Relaxed structures: amorphous SiO2/HfO2 with an oxide layer of 75% Dy and 25% Ho

Each slab has the added oxide between SiO2 below and HfO2 above. Learned potentials melted, quenched and relaxed it. DFT then relaxed only its middle, for up to 12 steps.

A slab (Dy6Hf24Ho2O108Si24), relaxed in r2SCAN:
164
Lattice="10.5 0 0 0 10.5 0 0 0 29" pbc="T T F"
O 8.869 8.301 5.365
O 10.175 5.834 5.486
O 0.759 0.532 5.622
O 6.502 7.397 5.612
O 6.655 10.052 5.615
O 0.396 3.266 5.668
O 6.299 2.237 5.751
O 8.28 4 5.766
O 0.887 8.255 5.927
Si 7.415 8.677 6.009
Si 10.03 7.358 6.053
Si 9.808 4.388 6.161
O 5.803 4.938 6.164
Si 6.811 3.659 6.358
Si 0.844 1.93 6.473
Si 6.358 0.833 6.596
Si 0.954 9.727 6.608
Si 6.037 6.415 6.807
O 2.39 1.992 7.036
O 4.859 0.7 7.312
O 2.43 9.941 7.276
O 4.779 7.23 7.449
O 7.738 0.859 7.495
O 9.678 7.114 7.616
O 10.159 9.803 7.63
Si 3.263 0.778 7.747
O 10.222 1.77 7.673
O 7.6 8.695 7.652
O 9.866 4.404 7.775
O 6.827 3.411 7.954
O 7.197 6.24 7.966
Si 9.21 0.554 8.142
Si 8.287 7.394 8.384
O 2.878 5.903 8.517
O 4.265 3.652 8.773
Si 3.914 7.117 8.792
O 1.484 3.805 9.007
Si -0.001 4.419 9.228
O 3.109 1.125 9.34
Si 5.83 3.333 9.286
Si 2.944 4.461 9.277
O 3.299 8.468 9.426
O 8.962 0.458 9.699
O 0.108 5.881 9.893
O 4.849 6.422 9.944
O 8.411 7.758 9.939
O 9.488 3.615 10.216
O 5.272 2.121 10.337
O 6.834 4.048 10.389
Si 3.624 2.114 10.528
O 3.14 3.735 10.804
Si 2.966 8.329 11.038
Si 8.226 3.595 11.204
O 2.074 6.992 11.183
Si 9.223 0.714 11.255
Si 0.66 6.253 11.397
O 2.038 9.609 11.415
O 0.272 1.089 11.522
Si 8.751 8.111 11.483
O 8.241 1.984 11.688
O 2.854 1.582 11.895
O 10.114 7.385 11.943
O 8.902 9.733 11.908
Dy 5.705 6.249 11.964
O 4.209 8.138 12.019
Si 1.645 0.461 12.176
O 0.867 4.933 12.251
O 7.559 7.64 12.442
O 8.005 4.435 12.565
Ho 2.63 3.978 13.08
O 4.742 4.413 13.067
O 6.801 0.513 13.558
Ho 6.723 2.767 13.631
O 1.3 0.256 13.709
O 4.117 0.135 13.909
O 5.472 6.842 13.979
Dy 3.974 8.482 14.249
Dy 7.906 9.05 14.228
O 2.686 5.925 14.264
Si 5.535 0.372 14.586
O 0.017 4.021 15.015
Dy 8.575 5.179 14.953
Hf 4.614 5.448 15.136
O 9.994 9.402 15.129
O 8.148 2.747 15.163
O 6.385 4.455 15.151
Si 0.979 10.143 15.212
O 5.96 9.416 15.259
O 5.571 1.817 15.364
O 3.008 3.783 15.512
O 10.314 6.593 15.501
O 2.156 9.016 15.46
Hf 1.331 5.32 15.679
O 7.933 7.422 15.753
O 0.886 0.911 16.216
O 4.263 7.262 16.174
Dy 9.816 2.492 16.623
Hf 6.529 3.049 16.792
Hf 9.695 8.013 16.84
O 8.206 4.418 17.127
O 4.788 4.603 17.183
Dy 6.171 8.423 17.304
O 4.322 9.763 17.294
O 1.121 3.945 17.418
O 1.825 6.434 17.392
O 8.241 9.359 17.405
Hf 3.159 3.188 17.525
Hf 2.864 8.284 17.457
O 7.699 1.696 17.599
O 0.895 9.006 17.612
O 4.934 2.154 17.944
O 9.782 6.605 18.377
O 2.562 1.528 18.537
O 6.655 6.655 18.515
O 9.988 1.42 18.604
Hf 0.978 0.149 18.837
O 4.071 7.348 18.756
Hf 8.262 0.238 18.865
Hf 4.409 0.414 18.865
Hf 0.955 5.349 18.895
Hf 8.163 5.362 18.884
Hf 4.9 5.626 18.951
O 2.966 4.442 19.242
O 6.291 9.924 19.23
O 6.465 4.234 19.406
O 2.805 9.581 19.37
O 9.864 4.268 19.454
O 9.832 9.555 19.508
O 1.119 0.255 21.028
O 4.622 0.25 21.027
O 8.127 0.254 21.031
O 1.123 5.506 21.04
O 4.625 5.501 21.037
O 8.13 5.503 21.035
O 1.126 2.978 21.236
O 4.622 2.974 21.225
O 8.127 2.977 21.23
O 1.126 8.225 21.228
O 4.627 8.223 21.222
O 8.131 8.226 21.225
Hf 2.875 4.092 21.523
Hf 6.375 4.091 21.517
Hf 9.877 4.095 21.524
Hf 2.877 9.34 21.507
Hf 6.378 9.341 21.511
Hf 9.878 9.345 21.514
Hf 1.124 1.503 22.618
Hf 4.623 1.503 22.613
Hf 8.125 1.505 22.617
Hf 1.127 6.759 22.623
Hf 4.628 6.757 22.617
Hf 8.129 6.757 22.618
O 2.872 0.209 22.979
O 6.374 0.21 22.984
O 9.874 0.212 22.988
O 6.371 2.651 23.04
O 9.874 2.654 23.05
O 2.877 5.464 22.994
O 6.38 5.461 22.988
O 9.876 5.465 22.998
O 2.88 7.906 23.041
O 6.378 7.903 23.039
O 9.878 7.908 23.045
O 2.876 2.651 23.05

A slab (Dy6Hf24Ho2O108Si24), relaxed in r2SCAN:
164
Lattice="10.5 0 0 0 10.5 0 0 0 29" pbc="T T F"
O 4.819 0.511 5.173
O 2.461 5.691 5.337
O 5.513 8.206 5.325
O 1.726 8.403 5.44
O 7.354 10.024 5.441
O 10.147 10.12 5.413
O 2.208 0.648 5.501
O 3.628 3.132 5.527
O 5.112 5.533 5.514
O 7.657 6.452 5.479
O 10.402 6.494 5.707
Si 3.611 1.467 5.85
Si 5.764 9.775 5.769
Si 3.704 4.766 5.94
Si 6.106 6.777 5.917
Si 1.202 9.896 5.92
Si 1.471 6.856 5.975
Si 8.765 9.824 6.258
Si 8.962 6.721 6.449
O 8.879 8.307 6.854
O 8.666 0.412 7.448
O 5.441 9.821 7.376
O 3.866 1.414 7.45
O 6.324 6.992 7.523
O 1.096 9.805 7.524
O 8.414 3.063 7.595
O 3.632 4.993 7.561
O 1.766 6.825 7.584
O 8.94 5.704 7.729
Si 7.987 1.631 8.245
Si 5.03 0.634 8.267
O 6.371 1.542 8.317
Si 3.048 6.274 8.405
Si 8.961 4.293 8.525
O 4.09 7.516 8.604
O 0.04 3.918 8.886
Si 5.724 7.746 8.935
Si 1.096 10.045 9.061
O 1.611 1.085 9.392
O 5.949 9.203 9.63
O 2.27 5.565 9.656
O 10.162 9.676 9.656
O 4.369 0.709 9.796
O 8.494 1.313 9.791
O 7.97 4.273 9.812
O 2.346 9.383 9.899
Si 0.962 4.655 10.071
O 6.405 6.775 10.102
Si 2.829 0.42 10.253
Si 9.238 0.092 10.598
O 1.654 3.445 10.982
O 10.465 5.45 11.044
O 6.359 2.523 11.207
Si 7.364 3.745 11.23
Dy 6.281 0.344 11.325
O 8.153 9.652 11.307
Si 6.747 6.753 11.678
O 2.687 0.697 11.801
O 10.07 0.635 11.883
O 6.835 5.128 12.023
O 8.641 3.4 12.213
O 8.137 7.251 12.421
O 5.535 7.58 12.424
Si 1.922 3.772 12.527
O 2.381 5.323 12.689
Dy 9.427 5.5 12.864
Si 3.37 1.217 13.14
O 3.25 2.895 13.088
O 4.898 0.699 13.171
Ho 9.416 9.042 13.232
O 7.642 0.599 13.436
Hf 9.233 1.805 13.358
O 0.486 7.236 13.379
O 0.617 3.433 13.472
O 3.148 7.63 13.681
Si 1.923 6.53 13.759
Si 4.763 7.517 13.847
O 2.541 0.74 14.399
O 10.138 0.361 14.494
O 5.12 6.119 14.598
Dy 4.466 4.072 14.83
O 5.32 8.601 14.938
Dy 6.001 0.24 15.073
O 8.846 2.999 15.056
O 1.936 5.642 15.112
O 6.142 2.641 15.232
O 9.513 5.656 15.299
O 9.019 8.711 15.479
Ho 0.5 4.038 15.665
Si 7.581 2.635 16.026
O 2.864 3.044 16.013
Hf 2.275 1.039 16.33
Hf 9.681 0.016 16.393
O 7.796 1.005 16.365
O 4.227 0.375 16.598
Hf 9.256 7.04 16.62
Dy 5.261 7.005 16.731
O 1.137 9.937 16.807
O 0.27 1.841 16.851
O 4.63 4.84 16.858
O 7.293 6.765 17.244
O 7.522 3.463 17.406
O 0.559 7.181 17.448
O 1.188 4.137 17.711
Hf 3.404 3.687 17.897
O 6.196 9.645 17.985
O 9.29 9.436 18.241
O 2.6 1.712 18.307
Hf 4.617 0.287 18.52
O 5.076 2.376 18.477
O 9.201 5.901 18.696
O 2.896 5.528 18.907
Hf 0.726 5.77 18.916
O 5.227 6.685 18.941
O 3.471 8.988 18.933
Dy 1.135 9.309 18.876
Hf 0.391 2.339 18.974
O 8.941 1.826 19.074
Hf 7.077 2.614 19.191
Hf 7.287 6.124 19.236
Hf 7.657 9.692 19.363
O 0.871 0.696 19.949
O 6.402 0.742 19.945
Hf 3.56 7.07 19.883
O 6.636 4.37 19.979
O 1.402 7.466 19.986
O 7.126 7.926 20.026
O 0.686 4.074 20.059
O 2.568 2.541 21.627
O 7.821 2.542 21.645
O 2.564 6.04 21.626
O 7.816 6.045 21.644
O 2.57 9.554 21.628
O 7.825 9.551 21.645
O 0.039 2.542 21.831
O 5.295 2.544 21.837
O 0.036 6.04 21.827
O 5.29 6.045 21.831
O 0.042 9.543 21.832
O 5.296 9.546 21.836
Hf 1.156 0.793 22.113
Hf 6.41 0.795 22.13
Hf 1.152 4.292 22.11
Hf 6.406 4.294 22.127
Hf 1.151 7.792 22.109
Hf 6.405 7.795 22.128
Hf 3.815 2.543 23.218
Hf 9.073 2.539 23.227
Hf 3.814 6.043 23.215
Hf 9.07 6.04 23.227
Hf 3.818 9.546 23.216
Hf 9.075 9.542 23.228
O 2.525 0.798 23.588
O 4.965 0.793 23.65
O 7.779 0.794 23.606
O 10.222 0.791 23.648
O 2.521 4.295 23.584
O 4.961 4.296 23.645
O 7.775 4.293 23.601
O 10.218 4.29 23.645
O 2.522 7.795 23.578
O 4.96 7.794 23.646
O 7.776 7.794 23.601
O 10.218 7.788 23.643

A slab (Dy6Hf24Ho2O108Si24), relaxed in r2SCAN:
164
Lattice="10.5 0 0 0 10.5 0 0 0 29" pbc="T T F"
O 3.032 5.545 5.139
O 3.666 2.724 5.215
O 1.016 7.548 5.173
O 8.821 7.913 5.44
O 10.329 9.98 5.364
O 4.324 0.111 5.6
O 6.169 8.656 5.564
O 1.853 0.997 5.747
O 6.963 6.157 5.804
Si 2.386 6.914 5.821
O 3.54 8.05 5.801
Si 10.304 8.427 5.842
O 9.912 2.078 5.86
Si 3.625 4.202 5.905
Si 3.38 1.358 6.067
Si 7.364 7.682 6.107
Si 4.714 9.126 6.145
Si 0.332 0.782 6.182
O 7.902 3.769 6.292
O 5.187 4.408 6.272
O 10.488 4.592 6.584
Si 6.7 4.818 6.65
Si 9.413 3.357 6.728
O 2.556 3.998 7.129
O 1.871 6.428 7.304
Si 1.29 4.928 7.54
O 10.494 8.426 7.472
O 3.558 1.579 7.674
O 7.48 7.823 7.707
O 4.841 9.188 7.746
O 0.295 0.471 7.786
O 9.469 2.91 8.288
O 6.757 5.049 8.261
Si 10.331 9.633 8.561
O 4.723 3.605 8.888
O 0.83 4.727 9.046
Si 3.841 2.179 9.12
O 8.774 9.571 9.136
Si 7.534 8.453 9.184
Si 4.798 9.791 9.271
O 7.059 2.651 9.408
Si 6.232 3.988 9.377
Si 9.966 4.006 9.493
O 0.986 8.951 9.644
O 4.699 0.885 9.7
O 6.347 9.436 9.686
O 2.4 2.243 9.918
O 8.874 5.081 9.885
Ho 8.446 1.259 10.092
O 3.646 9.017 10.06
O 0.049 0.639 10.159
O 7.677 7.313 10.304
Si 0.982 1.831 10.684
O 10.297 3.003 10.669
O 6.401 4.915 10.739
Si 2.169 8.655 10.755
Si 7.78 5.782 10.852
O 2.239 7.062 11.097
O 8.001 1.859 11.997
O 0.339 5.548 11.973
O 1.207 1.747 12.237
O 3.059 4.774 12.164
Si 1.952 5.925 12.233
O 2.229 9.38 12.213
O 8.254 5.814 12.401
O 6.708 10.059 12.601
Si 9.767 6.222 12.998
Si 7.152 1.067 13.066
O 9.739 7.835 13.154
O 3.389 1.421 13.501
Dy 4.468 10.052 13.481
Dy 4.161 3.544 13.555
Si 1.824 1.767 13.704
O 5.858 1.825 13.703
O 1.762 6.47 13.79
Ho 1.183 8.738 14.188
O 1.88 3.307 14.258
Dy 8.046 8.98 14.261
O 8.035 0.829 14.43
O 9.796 5.512 14.482
O 1.01 0.712 14.578
O 5.688 4.865 14.776
O 3.245 9.127 14.927
O 5.96 9.89 15.213
Hf 1.262 4.949 15.4
O 9.829 9.414 15.443
Dy 7.783 5.277 15.493
Dy 9.736 1.321 15.675
O 3.271 5.011 15.686
O 7.491 7.499 15.746
O 4.603 2.811 15.841
Hf 6.199 1.429 15.91
Si 4.727 4.441 16.048
O 10.42 3.415 16.088
O 7.398 3.053 16.19
O 1.363 7.763 16.233
O 4.924 7.425 16.903
Hf 3.257 8.552 16.869
O 7.432 0.367 17.14
Hf 6.532 8.707 17.161
Hf 0.03 8.918 17.337
O 1.159 5.19 17.434
O 5.418 4.862 17.455
O 10.167 0.557 17.603
O 8.463 5.094 17.599
O 4.778 9.937 17.599
O 1.847 9.834 17.707
Hf 10.323 3.723 18.108
O 8.533 8.828 18.08
O 5.693 2.15 18.212
Hf 7.057 3.644 18.251
O 1.26 2.549 18.706
O 8.664 2.497 18.747
O 3.127 7.402 18.699
O 0.14 7.494 18.789
Hf 8.52 0.401 18.934
O 6.464 7.537 18.909
Hf 4.891 6.276 18.97
Hf 5.025 0.601 19.201
Hf 1.369 0.683 19.17
Hf 1.601 6.157 19.213
Dy 8.544 6.744 19.201
O 6.651 4.952 19.701
O 10.302 4.995 19.704
O 3.304 5.064 19.703
O 6.731 10.256 19.714
O 3.202 0.076 19.764
O 10.24 10.161 19.793
O 1.481 0.967 21.359
O 4.988 0.969 21.354
O 8.491 0.963 21.363
O 1.477 6.214 21.36
O 4.987 6.214 21.356
O 8.483 6.213 21.359
O 1.481 3.689 21.548
O 4.984 3.692 21.549
O 8.482 3.685 21.549
O 4.989 8.944 21.539
O 1.486 8.942 21.551
O 8.491 8.939 21.551
Hf 3.232 4.81 21.841
Hf 6.735 4.81 21.843
Hf 10.231 4.808 21.841
Hf 3.238 10.061 21.837
Hf 6.742 10.061 21.838
Hf 10.238 10.062 21.849
Hf 1.484 2.225 22.94
Hf 4.986 2.226 22.938
Hf 8.484 2.225 22.944
Hf 1.482 7.476 22.94
Hf 4.985 7.479 22.933
Hf 8.484 7.474 22.941
O 3.24 0.937 23.305
O 6.736 0.938 23.307
O 10.239 0.936 23.32
O 3.233 6.189 23.305
O 6.736 6.188 23.312
O 10.232 6.185 23.312
O 3.233 3.378 23.368
O 6.733 3.379 23.373
O 10.232 3.377 23.369
O 3.239 8.628 23.362
O 6.733 8.629 23.363
O 10.235 8.627 23.376

A slab (Dy6Hf24Ho2O108Si24), relaxed in r2SCAN:
164
Lattice="10.5 0 0 0 10.5 0 0 0 29" pbc="T T F"
O 9.397 2.346 5.092
O 0.727 4.237 5.125
O 8.346 4.826 5.099
Si 9.644 3.925 5.493
O 1.41 1.772 5.561
O 10.32 10.194 5.582
O 6.551 6.678 5.705
O 3.377 3.662 5.769
Si 10.37 1.303 5.878
Si 1.814 3.294 5.972
O 2.364 9.515 6.086
Si 7.235 5.285 6.215
O 4.699 8.564 6.31
O 6.019 4.172 6.36
Si 0.819 9.331 6.537
O 4.219 6.012 6.63
Si 5.361 7.169 6.697
Si 4.443 4.417 6.753
O 0.429 7.787 6.866
O 9.6 4.135 7.08
Si 3.451 9.07 7.215
O 9.992 1.498 7.459
O 1.483 3.366 7.57
O 7.773 5.666 7.725
O 0.869 9.965 8.037
O 2.749 7.837 8.052
Si 0.24 4.218 8.199
Si 1.226 7.245 8.214
O 5.928 7.349 8.225
O 4.053 10.207 8.217
O 4.112 3.984 8.277
O 0.948 5.666 8.31
Si 10.428 0.563 8.712
Si 6.91 6.265 8.927
O 8.991 10.249 9.012
O 6.272 0.147 9.543
O 6.011 5.15 9.606
O 0.692 7.845 9.64
Si 4.599 0.071 9.718
O 10.313 3.922 9.703
Si 4.678 4.29 9.759
O 7.971 6.665 10.045
O 0.204 1.394 10.067
Si 7.777 10.295 10.097
O 3.666 1.248 10.251
O 3.357 5.077 10.343
O 5.161 3.186 10.847
Si 0.024 2.868 10.876
O 4.5 9.474 10.952
O 7.912 8.971 11.072
O 8.155 0.934 11.159
Si 0.72 7.93 11.261
Si 8.297 7.441 11.404
Si 3.304 5.976 11.701
O 2.037 7.003 11.722
O 9.844 7.172 11.804
O 1.225 2.603 11.918
O 9.276 2.959 11.892
O 4.815 6.591 11.869
O 0.555 9.411 11.89
Dy 3.365 2.489 11.983
Dy 7.09 2.6 12.059
Dy 10.045 0.759 12.536
Si 4.569 9.761 12.541
O 6.666 4.582 12.571
O 7.365 7.062 12.697
O 3.163 4.786 12.826
Si 6.061 6.035 12.835
O 4.532 0.879 13.03
O 3.204 9.112 13.194
O 5.851 9.198 13.273
O 8.212 0.834 13.842
O 5.374 5.987 14.288
Dy 7.548 9.204 14.462
Si 2.923 8.406 14.604
O 3.24 2.874 14.661
O 2.82 6.786 14.667
O 0.305 1.467 14.798
Hf 3.774 4.93 14.773
O 1.354 8.681 15.094
O 9.214 6.771 15.216
Ho 4.558 1.071 15.311
Dy 0.792 6.492 15.65
O 6.335 2.486 15.685
O 3.92 9.071 15.674
Ho 8.617 1.784 15.751
O 7.416 4.792 15.804
O 6.856 7.49 15.941
O 6.243 10.174 15.929
Hf 1.49 2.679 15.97
O 2.19 4.722 16.145
Si 7.951 6.297 16.087
O 9.213 10.101 16.115
O 2.508 0.87 16.195
Hf 0.791 10.263 16.233
O 10.136 3.825 16.402
O 4.868 4.55 16.528
Si 6.319 3.847 16.582
Hf 5.471 8.631 16.945
O 0.395 1.448 17.473
O 8.405 6.156 17.68
O 4.254 7.021 17.728
O 7.962 1.167 17.777
O 0.774 6.417 17.806
O 0.38 9.18 17.863
O 3.994 2.495 18.05
O 6.816 3.616 18.129
Dy 3.313 4.788 18.158
Hf 10.055 4.786 18.212
Hf 8.93 9.923 18.244
O 7.251 8.732 18.279
O 4.599 9.62 18.547
O 1.349 3.745 18.617
Hf 4.187 1.026 19.235
Hf 0.611 2.032 19.409
Hf 7.656 2.272 19.362
O 9.408 3.324 19.413
Hf 7.811 7.157 19.443
Hf 0.706 7.721 19.429
Hf 3.98 7.761 19.549
O 9.34 8.551 19.72
O 2.313 8.763 19.731
O 9.421 0.793 19.846
O 2.308 1.024 19.918
O 6.054 1.116 19.943
O 9.569 6.035 19.917
O 2.623 6.173 19.862
O 5.946 6.543 19.915
O 0.705 2.135 21.56
O 4.211 2.131 21.558
O 7.712 2.132 21.558
O 0.704 7.386 21.572
O 4.211 7.382 21.57
O 7.712 7.384 21.571
O 0.714 4.859 21.765
O 4.213 4.857 21.761
O 7.715 4.857 21.763
O 0.712 10.106 21.758
O 4.213 10.104 21.755
O 7.714 10.104 21.758
Hf 2.463 0.72 22.041
Hf 5.965 0.719 22.041
Hf 9.462 0.722 22.044
Hf 2.463 5.972 22.055
Hf 5.965 5.971 22.055
Hf 9.463 5.975 22.058
Hf 0.713 3.383 23.147
Hf 4.213 3.382 23.144
Hf 7.714 3.381 23.146
Hf 0.712 8.639 23.154
Hf 4.213 8.637 23.15
Hf 7.713 8.637 23.152
O 2.462 2.089 23.512
O 5.963 2.088 23.513
O 9.461 2.089 23.518
O 2.46 7.343 23.525
O 5.962 7.342 23.526
O 9.46 7.343 23.533
O 2.467 4.529 23.578
O 5.963 4.528 23.576
O 9.465 4.53 23.579
O 2.464 9.784 23.572
O 5.962 9.784 23.573
O 9.463 9.786 23.575

A slab (Dy6Hf24Ho2O108Si24), relaxed in r2SCAN:
164
Lattice="10.5 0 0 0 10.5 0 0 0 29" pbc="T T F"
O 9.19 0.723 5.293
O 6.332 1.3 5.273
O 3.861 0.31 5.436
O 1.359 10.039 5.519
O 3.289 8.157 5.7
O 3.444 5.372 5.852
Si 7.74 1.018 6.047
Si 4.929 1.329 6.126
Si 2.856 9.693 6.082
Si 10.483 0.13 6.165
O 4.402 2.863 6.206
Si 3.821 6.833 6.479
O 5.456 6.79 6.496
Si 3.469 4.04 6.802
O 7.414 4.981 6.766
O 7.447 10.14 6.829
O 1.947 3.514 6.852
O 8.003 7.577 6.862
O 0.426 1.409 7.035
O 7.867 2.301 7.034
O 9.841 3.925 7
O 9.927 9.384 7.038
Si 6.879 6.454 7.19
Si 0.567 2.962 7.426
Si 8.284 3.799 7.461
Si 8.409 9.022 7.467
O 5.157 0.792 7.66
O 3.045 9.826 7.712
O 3.082 6.84 7.957
O 3.98 4.497 8.307
O 5.314 8.679 8.48
Si 4.472 10.071 8.486
O 6.716 6.516 8.81
O 0.556 2.949 9.044
O 8.104 3.951 9.053
O 8.279 9.181 9.059
Si 3.372 5.774 9.153
Si 5.738 7.542 9.569
O 4.216 0.026 10
O 10.03 0.473 10.032
O 4.499 6.626 10.078
O 1.969 1.163 10.188
Si 0.517 1.795 10.178
O 2.335 5.528 10.302
Si 9.302 9.547 10.3
Si 7.521 3.603 10.519
O 6.042 4.215 10.755
O 10.277 8.291 10.763
Si 3.396 1.095 10.929
O 7.514 2.002 10.864
O 4.074 2.576 10.898
O 6.34 8.131 10.922
O 0.121 2.727 11.449
O 10.432 5.622 11.37
O 8.338 9.717 11.612
O 8.44 4.2 11.707
Si 5.005 3.516 11.82
O 6.018 0.162 11.91
Si 10.033 4.15 11.949
Si 10.233 7.125 11.948
Si 6.765 9.249 11.978
Dy 3.225 6.474 12.11
Si 6.912 1.461 12.296
O 3.156 0.716 12.441
O 5.905 2.607 12.836
O 4.297 4.598 12.772
O 3.51 8.438 12.834
O 8.967 7.395 12.879
O 1.052 7.262 12.958
O 7.921 1.13 13.527
O 10.466 4.069 13.524
O 6.782 8.702 13.463
O 0.765 0.1 13.762
Dy 9.297 9.781 13.877
Hf 2.846 9.917 13.88
O 2.771 5.957 14.332
Hf 7.478 7.064 14.425
O 8.353 5.297 14.554
Si 1.508 6.936 14.559
O 4.494 0.225 14.818
Si 9.831 4.828 14.831
O 5.762 6.114 14.914
Hf 4.327 4.785 15.075
Ho 0.609 1.763 15.304
O 0.334 6.045 15.265
O 1.898 8.318 15.265
O 8.623 8.292 15.434
O 2.572 3.101 15.551
Dy 7.287 1.496 15.711
O 5.441 3.012 15.719
O 9.304 0.488 15.797
O 9.728 3.623 15.909
O 2.121 0.45 16.025
Hf 3.848 1.586 16.087
O 3.997 5.124 16.994
O 7.055 0.095 17.409
Ho 2.342 9.219 17.402
Dy 9.012 9.225 17.389
O 4.221 0.148 17.619
O 7.596 2.572 17.628
O 0.475 2.382 17.704
O 4.121 7.996 17.75
O 7.215 7.973 17.805
O 0.456 8.224 17.808
O 3.934 2.626 17.936
Dy 2.167 3.998 17.859
Hf 9.303 3.787 17.973
Dy 5.794 4 17.951
O 7.841 5.15 18.206
Hf 5.665 9.275 18.191
O 0.129 5.205 18.261
O 2.095 0.215 19.104
O 9.249 0.259 19.117
Hf 7.428 1.315 19.301
O 2.354 5.606 19.277
Hf 3.938 6.745 19.343
Hf 7.335 6.714 19.346
Hf 0.612 6.902 19.298
Hf 0.489 1.33 19.408
Hf 3.89 1.295 19.395
O 5.57 5.584 19.399
O 5.74 0.168 19.676
O 2.184 2.689 19.84
O 5.824 2.693 19.77
O 9.216 2.798 19.782
O 9.189 7.603 19.772
O 2.274 8.056 19.828
O 5.705 8.059 19.871
O 0.475 1.565 21.466
O 3.972 1.566 21.468
O 7.474 1.565 21.467
O 0.476 6.816 21.47
O 3.973 6.815 21.471
O 7.471 6.817 21.471
O 0.473 4.087 21.659
O 3.973 4.088 21.663
O 7.474 4.088 21.662
O 0.473 9.337 21.661
O 3.976 9.34 21.66
O 7.472 9.337 21.665
Hf 2.222 2.969 21.952
Hf 5.723 2.97 21.952
Hf 9.223 2.969 21.951
Hf 2.224 8.22 21.954
Hf 5.722 8.218 21.957
Hf 9.223 8.219 21.956
Hf 0.474 0.304 23.048
Hf 3.975 0.304 23.049
Hf 7.474 0.303 23.05
Hf 0.474 5.553 23.049
Hf 3.972 5.553 23.052
Hf 7.473 5.553 23.05
O 2.222 1.593 23.424
O 5.724 1.588 23.419
O 9.223 1.589 23.42
O 2.223 6.844 23.427
O 5.72 6.839 23.427
O 9.223 6.84 23.424
O 2.22 4.402 23.478
O 5.724 4.398 23.481
O 9.224 4.4 23.479
O 5.722 9.648 23.486
O 9.224 9.65 23.482
O 2.225 9.654 23.477

A slab (Dy6Hf24Ho2O108Si24), relaxed in r2SCAN:
164
Lattice="10.5 0 0 0 10.5 0 0 0 29" pbc="T T F"
O 3.067 4.83 5.269
O 4.667 7.1 5.337
O 5.625 4.54 5.389
O 2.52 8.545 5.464
O 5.421 1.825 5.649
O 1.335 2.779 5.678
O 0.708 10.421 5.721
Si 4.436 5.567 5.783
O 0.04 7.7 5.799
O 4.965 9.688 5.782
O 9.241 5.176 5.909
O 7.597 3.036 6.148
Si 4.02 8.399 6.073
O 3.071 0.876 6.17
Si 1.106 8.886 6.181
Si 1.522 1.25 6.284
Si 5.995 3.208 6.254
Si 2.011 4.146 6.311
Si 4.64 0.647 6.415
Si 10.241 6.297 6.577
O 1.077 5.396 6.765
Si 8.636 4.002 6.879
O 4.352 5.691 7.404
O 9.753 3.099 7.62
O 2.792 3.655 7.664
O 3.855 8.33 7.703
O 1.115 1.322 7.829
O 5.402 3.393 7.778
O 1.316 8.785 7.808
O 5.012 0.699 7.999
O 7.817 4.798 8.035
O 9.558 6.74 7.996
Si 4.153 4.334 8.263
Si 10.461 2.067 8.637
Si 2.661 8.774 8.725
Si 8.626 5.834 8.964
Si 4.141 0.828 9.369
O 3.058 10.148 9.411
O 9.641 1.044 9.584
O 3.329 2.186 9.628
O 0.833 2.955 9.722
O 7.566 6.825 9.663
O 4.221 4.755 9.812
O 2.285 7.737 9.902
O 9.506 4.995 10.033
O 6.388 9.041 10.529
O 5.097 0.774 10.656
Si 2.063 2.431 10.651
O 7.631 0.922 11.049
Si 7.203 7.7 10.958
Si 6.359 0.001 11.207
Si 9.232 1.136 11.182
Si 3.699 4.787 11.332
Si 9.142 4.274 11.435
Si 2.347 7.589 11.507
O 1.74 1.191 11.562
O 9.399 2.703 11.632
O 2.553 3.692 11.605
O 7.546 4.556 11.594
O 3.148 6.217 11.762
O 6.1 6.83 11.858
O 8.4 8.061 11.911
O 0.841 7.431 12.197
O 3.087 8.804 12.245
O 9.783 0.121 12.313
O 4.972 4.523 12.351
Si 6.414 5.327 12.423
O 10.058 4.983 12.567
O 6.187 10.304 12.847
Si 0.191 6.333 13.237
Dy 1.428 10.379 13.238
Ho 8.662 9.077 13.743
Dy 4.718 8.441 13.818
O 6.797 5.336 13.967
O 5.471 2.273 14.141
O 1.403 5.751 14.141
Si 6.22 0.883 14.17
O 9.547 6.94 14.217
O 7.797 0.872 14.614
O 1.83 1.523 14.57
O 4.201 6.556 14.629
Ho 4.887 4.364 14.847
O 2.888 9.197 14.821
Dy 1.09 3.613 14.866
O 10.43 9.466 14.949
O 7.015 8.298 15.131
O 5.418 10.389 15.181
O 9.329 3.569 15.284
Dy 8.3 5.536 15.519
Dy 2.338 7.171 15.64
Dy 3.357 0.652 15.97
O 3.104 3.642 15.967
Hf 8.512 2.02 16.217
O 6.455 4.165 16.311
O 0.87 4.901 16.686
Hf 6.495 9.287 16.772
Hf 10.419 9.447 16.927
O 9.972 1.089 17.089
O 4.458 9.317 17.126
O 1.71 0.092 17.275
O 7.251 0.614 17.318
O 3.551 6.291 17.279
O 0.939 7.75 17.392
O 8.447 8.666 17.63
Hf 2.438 4.527 17.705
O 7.888 5.89 17.704
O 4.374 1.276 17.988
O 8.178 2.981 18.006
Hf 6.616 4.302 18.269
O 4.496 4.245 18.494
O 5.944 8.188 18.669
O 2.113 2.828 18.798
Hf 0.933 1.072 18.855
O 0.247 9.572 19.015
Hf 4.352 9.846 19.011
Hf 4.286 6.619 19.06
Hf 7.885 7.298 19.064
Hf 7.663 1.388 19.192
Hf 1.013 7.814 19.444
O 3.092 8.243 19.387
Hf 4.152 2.475 19.484
O 6.209 2.765 19.608
O 2.504 5.758 19.645
O 6.219 5.863 19.678
O 9.727 6.836 19.715
O 6.083 0.189 19.776
O 2.766 0.538 19.8
O 9.574 1.132 19.769
O 0.899 4.163 21.358
O 4.396 4.161 21.359
O 7.896 4.162 21.357
O 0.898 9.413 21.356
O 4.397 9.411 21.357
O 7.898 9.412 21.354
O 7.898 1.439 21.55
O 0.899 1.44 21.55
O 4.399 1.439 21.551
O 0.899 6.689 21.551
O 4.398 6.688 21.554
O 7.899 6.688 21.55
Hf 2.648 0.326 21.841
Hf 6.148 0.326 21.84
Hf 9.649 0.327 21.839
Hf 2.647 5.575 21.843
Hf 6.148 5.575 21.842
Hf 9.649 5.575 21.841
Hf 0.899 2.911 22.94
Hf 4.399 2.911 22.942
Hf 7.898 2.911 22.941
Hf 0.899 8.162 22.941
Hf 4.399 8.161 22.941
Hf 7.899 8.161 22.938
O 2.646 4.206 23.317
O 6.148 4.207 23.316
O 9.648 4.205 23.314
O 2.646 9.456 23.314
O 6.149 9.457 23.314
O 9.647 9.455 23.311
O 2.649 1.764 23.365
O 6.148 1.765 23.365
O 9.648 1.764 23.364
O 2.648 7.015 23.366
O 6.15 7.016 23.364
O 9.649 7.014 23.366
